Relaxed structures from a DFT study of an O vacancy near the interface of HfO2/SiO2 on Si(001)

They can include metastable forms and reference structures, such as a clean host or a free molecule. Learned potentials proposed many of the starting structures, and made any amorphous part.

A reaction's end (H5Hf33O129Si122, charge +1), relaxed in HSE06:
289
Lattice="10.8885 0 0 0 10.8885 0 1.0762 -0.3654 37.9438" pbc="T T T"
O 2.875 2.699 0.145
O 8.333 8.096 0.191
Si 4.048 3.825 0.298
Si 9.47 9.254 0.274
Si 1.618 1.704 0.443
Si 1.999 7.023 0.399
Si 4.099 9.348 0.418
Si 7.212 6.966 0.518
Si 7.534 1.791 0.583
Si 9.198 3.561 0.633
Si 2.842 0.021 1.624
Si 0.249 8.136 1.556
Si 8.491 0.002 1.719
Si 5.688 2.759 1.66
Si 3.04 5.438 1.724
Si 8.321 5.373 1.806
Si 5.638 8.181 1.752
Si 0.121 2.743 1.865
Si 4.285 1.355 2.979
Si 9.794 6.78 3.005
Si 1.538 9.514 3.009
Si 1.574 4.14 3.077
Si 4.353 6.782 3.131
Si 7.041 9.559 3.05
Si 9.796 1.274 3.196
Si 6.937 4.088 3.16
Si 5.641 0.012 4.386
Si 2.941 2.718 4.374
Si 8.361 2.69 4.434
Si 0.226 5.474 4.44
Si 2.923 8.17 4.385
Si 8.411 8.152 4.369
Si 5.655 5.448 4.535
Si 0.266 10.82 4.498
Si 6.992 1.35 5.777
Si 1.617 1.357 5.786
Si 4.26 4.063 5.798
Si 9.743 4.075 5.768
Si 1.578 6.83 5.78
Si 7.067 6.821 5.801
Si 4.294 9.526 5.759
Si 9.742 9.482 5.794
Si 8.371 -0.016 7.106
Si 0.224 2.714 7.123
Si 5.647 2.715 7.131
Si 2.919 5.456 7.127
Si 5.671 8.176 7.13
Si 2.961 0.002 7.152
Si 8.403 5.434 7.154
Si 0.214 8.144 7.156
Si 9.725 1.348 8.465
Si 4.324 1.365 8.514
Si 1.57 4.101 8.481
Si 7.008 4.069 8.487
Si 4.302 6.795 8.481
Si 9.753 6.793 8.527
Si 1.579 9.515 8.488
Si 7.036 9.534 8.493
Si 11.065 -0.034 9.814
Si 8.356 2.694 9.838
Si 2.963 2.772 9.823
Si 5.656 5.433 9.846
Si 2.959 8.168 9.843
Si 5.702 0.012 9.856
Si 11.108 5.43 9.872
Si 8.376 8.165 9.863
Si 1.57 1.367 11.056
Si 9.691 4.073 11.178
Si 1.593 6.81 11.203
Si 6.994 6.806 11.203
Si 4.361 9.524 11.183
Si 7.035 1.347 11.272
Si 4.324 4.094 11.256
Si 9.714 9.526 11.25
Si 2.975 0.075 12.384
Si 11.067 2.643 12.411
Si 5.684 2.719 12.638
Si 2.975 5.507 12.586
Si 8.347 5.454 12.551
Si 5.687 8.171 12.612
Si 11.117 8.164 12.56
Si 8.337 -0.051 12.677
Si 1.536 4.032 13.683
Si 1.676 9.598 13.729
Si 4.287 1.302 13.911
Si 9.792 1.315 13.906
Si 9.736 6.807 13.91
Si 7.02 4.117 14
Si 4.261 6.913 14.03
Si 7.009 9.47 14.132
Si 2.628 2.508 15.038
Si 10.939 5.17 15.04
Si 0.567 0.18 15.14
Si 8.732 2.965 15.156
Si 3.289 8.768 15.2
Si 5.103 10.389 15.213
Si 5.863 5.762 15.286
Si 8.245 7.839 15.439
O 1.573 1.386 15.584
O 9.846 4.076 15.651
O 7.068 6.758 15.752
H 0.836 5.791 16.13
O 3.047 3.325 16.383
O 8.173 2.198 16.491
O 11.214 10.253 16.549
H 5.381 -0.073 16.615
O 5.127 5.399 16.698
O 2.507 8.661 16.676
O 8.913 8.1 16.932
Si 1.297 9.367 17.512
Si 2.584 3.388 17.924
O 6.468 3.542 17.898
Si 7.86 2.726 17.98
O 10.043 5.929 17.977
O 1.065 3.988 18.066
Si 5.306 4.643 18.097
Si 9.798 7.518 18.165
O 11.232 8.258 18.208
O 9.213 3.494 18.481
O 2.663 1.911 18.555
O 3.819 4.212 18.609
Si 10.498 4.505 18.613
O 1.965 10.265 18.689
O 7.475 1.514 18.955
O 5.928 5.563 19.284
Si 2.056 0.772 19.498
O 9.027 7.75 19.613
O 11.441 1.28 19.876
O 6.663 10.094 19.962
Si 7.528 0.565 20.237
O 10.703 4.741 20.195
O 9.115 0.265 20.462
Si 6.35 5.189 20.796
O 2.912 0.618 20.861
Si 10.386 1.044 21.042
O 7.795 4.559 21.117
Si 9.19 7.99 21.204
Hf 5.988 8.803 21.257
O 5.251 4.166 21.444
O 6.329 6.661 21.502
O 7.054 1.228 21.628
O 10.325 8.969 21.622
O 3.229 5.78 21.672
Hf 9.703 4.478 21.794
O 10.019 2.424 21.895
O 4.147 8.254 21.911
O 7.827 8.543 22.012
O 9.316 6.584 22.07
O 1.547 7.741 22.128
O 2.818 3.175 22.186
Si 3.862 4.388 22.199
O 11.054 0.306 22.328
Si 2.999 7.21 22.363
O 5.433 10.257 22.561
Hf 3.104 1.069 22.764
Hf 0.686 9.262 23.109
O 11.251 4.81 23.153
Hf 7.551 6.627 23.292
O 2.587 9.988 23.282
Hf 6.56 0.867 23.504
O 4.877 1.955 23.576
O 1.565 1.849 23.742
O 6.44 5.011 23.842
Hf 10.417 1.576 23.931
O 3.818 4.615 23.859
O 8.826 4.878 23.949
O 8.378 2.007 24.008
O 3.318 7.222 24.039
O 5.862 7.606 24.054
Hf 4.438 9.195 24.089
Hf 1.82 3.854 24.186
O 11.431 7.847 24.632
Hf 10.393 6.052 24.707
O 10.606 10.647 24.729
O 8.691 7.453 24.76
O 6.174 10.179 24.894
Hf 7.481 3.629 25.014
Hf 5.019 5.935 24.994
O 3.673 0.385 25.07
O 10.979 3.081 25.276
O 6.555 1.691 25.547
O 1.34 5.51 25.454
Hf 4.514 2.206 25.708
O 2.693 3.037 25.925
O 5.558 4.028 25.971
Hf 2.122 7.352 25.969
O 3.678 8.802 25.994
O 6.667 6.293 26.345
O 3.719 6.066 26.503
O 8.565 9.806 26.502
O 9.748 6.018 26.592
Hf 6.793 -0.187 26.735
Hf 8.275 7.606 26.745
O 1.243 9.152 26.827
Hf 10.487 10.45 26.767
O 1.415 0.8 26.869
O 7.956 3.773 26.921
Hf 2.987 10.499 26.864
O 9.894 1.474 27.065
Hf 0.913 2.736 27.164
O 4.679 0.894 27.369
O 6.472 8.865 27.563
Hf 6.487 4.943 27.907
O 1.883 6.927 28.04
O 9.946 7.985 27.964
O 7.205 1.144 28.248
O 10.356 3.934 28.214
Hf 8.835 2.527 28.373
O 2.205 3.844 28.351
O 4.878 3.692 28.535
Hf 3.327 5.519 28.465
O 8.002 6.207 28.547
Hf 9.932 5.897 28.722
O 5.179 6.413 28.826
O 2.735 9.706 28.805
Hf 11.697 8.547 28.927
O 10.607 10.354 28.883
Hf 5.561 1.928 29.239
Hf 5.736 8.348 29.333
O 0.963 1.895 29.387
O 7.299 3.514 29.435
O 5.262 10.312 29.818
O 3.694 1.486 29.917
O 10.984 7.037 30.092
Hf 2.371 3.039 30.215
O 9.3 1.913 30.26
O 2.88 5.305 30.391
O 7.292 8.234 30.398
Hf 3.405 10.374 30.51
Hf 10.876 0.534 30.561
O 9.6 4.711 30.792
H 3.501 7.482 30.823
O 4.137 8.228 30.815
O 1.048 9.371 30.854
O 5.907 2.425 31.266
Hf 7.986 3.289 31.409
O 1.919 0.84 31.651
O 1.136 3.749 31.682
O 3.627 3.465 31.97
Si 10.683 4.598 31.983
Si 7.639 8.443 31.956
O 7.054 4.934 32.085
Hf 11.056 7.966 32.11
O 9.868 -0.023 32.215
O 9.107 7.877 32.197
O 7.416 9.985 32.343
Si 4.857 2.58 32.512
Hf 2.685 5.264 32.508
O 11.408 5.963 32.512
O 7.946 1.741 32.618
O 3.21 9.797 32.681
O 6.464 7.59 32.773
Si 8.432 0.243 32.921
O 4.212 1.133 32.885
Si 2.737 0.445 33.027
O 9.873 3.725 33.117
O 4.742 5.945 33.064
Si 6.399 5.935 33.133
Hf 4.066 7.954 33.181
O 5.44 3.285 33.854
O 11.186 8.684 33.938
O 1.928 0.73 34.352
O 2.371 5.19 34.435
O 8.315 0.081 34.539
O 7.223 5.828 34.519
Si 10.04 3.47 34.774
O 3.301 7.605 34.896
O 11.546 2.866 35.105
O 8.829 2.523 35.218
O 9.226 7.477 35.236
O 3.507 2.49 35.329
Si 5.132 2.76 35.391
O 9.661 4.925 35.356
Si 10.72 8.135 35.386
O 6.246 1.558 35.5
Si 1.976 1.918 35.48
Si 8.495 6.059 35.52
Si 2.341 6.401 35.497
Si 7.863 1.256 35.558
O 11.739 6.944 35.761
O 5.446 3.766 36.627
O 10.798 9.218 36.611
O 1.888 1.227 36.932
O 2.803 5.855 36.942
O 7.848 6.002 36.997
O 8.208 0.811 37.052
H 5.817 9.553 37.145
H 10.742 3.597 37.235
O 4.1 7.843 37.876
